Relaxed crystal structures

KFePdF6 (P4mm), relaxed in r2SCAN+U:
{"group": "P4mm", "cell": {"a": 4.105, "c": 8.211}, "sites": [["Fe", "1a", 0, 0, 0], ["Pd", "1a", 0, 0, 0.513], ["K", "1b", 0.5, 0.5, 0.2754], ["F", "1a", 0, 0, 0.2328], ["F", "1a", 0, 0, 0.7784], ["F", "2c", 0.5, 0, 0.0185], ["F", "2c", 0.5, 0, 0.4862]]}

KFePdF6 (P4mm), relaxed in HSE06:
{"group": "P4mm", "cell": {"a": 4.112, "c": 8.312}, "sites": [["Fe", "1a", 0, 0, 0], ["Pd", "1a", 0, 0, 0.5177], ["K", "1b", 0.5, 0.5, 0.2758], ["F", "1a", 0, 0, 0.2281], ["F", "1a", 0, 0, 0.7819], ["F", "2c", 0.5, 0, 0.0165], ["F", "2c", 0.5, 0, 0.4859]]}
